Bi5SnS5 (C2/m)

This crystal was modelled from Sc5SiS5 (C2/m; itself a constructed crystal) by replacing Sc by Bi, then replacing Si by Sn.

We optimised the atoms and lattice with plane-wave r2SCAN in VASP, keeping the symmetry. For comparison we relaxed it with PBEsol (GPAW).

Computing times, on virtual CPUs of a shared Intel Xeon server
Method | k-points | One run
r2SCAN (VASP) | 7×7×5 | not given
PBEsol (GPAW) | 7×7×5 | 4.4 min on 8 CPUs
TM (VASP) | 7×7×5 | not given
r2SCAN+SOC (VASP) | 7×7×5 | not given
One run is the wall time to compute the 11-atom cell from scratch, at fixed geometry with those k-points, plus any analysis of its bands, orbitals and charges, which differs between methods.

A machine-learned potential finds that this structure, once disturbed, distorts and gains at least 20 meV per atom. The formation energy's elemental references include the S8 molecule. Optical values are for the mean permittivity over polarisations, from direct transitions, broadened by 0.1 eV or more, and lack excitons, local fields and phonons. They have a k-mesh of their own (10×10×8), which can leave them a few per cent off. Free electrons have Gaussian fillings of 0.2 eV here, and an assumed damping of 0.1 eV. In tests on known metals, the reflectance of orange or red light was typically 5 points off, but up to 30 in coloured ones such as copper and gold.

The crystal is monoclinic (C2/m). Its primitive cell in JSON:
{"lattice_angstrom": [[6.6243, -2.9629, 0.0676], [6.6243, 2.9629, 0.0676], [-2.546, 0.0, 7.8657]], "species": ["Sn", "S", "S", "S", "S", "S", "Bi", "Bi", "Bi", "Bi", "Bi"], "fractional": [[0.5, 0.5, 0.0], [0.5, 0.5, 0.5], [0.1553, 0.1553, 0.3187], [0.8447, 0.8447, 0.6813], [0.1811, 0.1811, 0.855], [0.8189, 0.8189, 0.145], [0.0, 0.0, 0.0], [0.3448, 0.3448, 0.6572], [0.6552, 0.6552, 0.3428], [0.3271, 0.3271, 0.1716], [0.6729, 0.6729, 0.8284]]}

At 0 K, the machine-learned potential PET-OMat-S finds it unstable, with imaginary vibration at the zone centre (down to 98i cm⁻¹).

Property | Method and value
Formation energy (eV/atom) | r2SCAN gives −0.130, PBEsol gives −0.162
Volume per atom (Å³) | r2SCAN gives 28.16, PBEsol gives 27.21
Reflectance at 589 nm (%) | r2SCAN gives 55.8, PBEsol gives 60.4
Refractive index at 589 nm | r2SCAN gives 3.24, PBEsol gives 3.66

It has no band gap in r2SCAN, and the states at the Fermi level are mainly Bi p.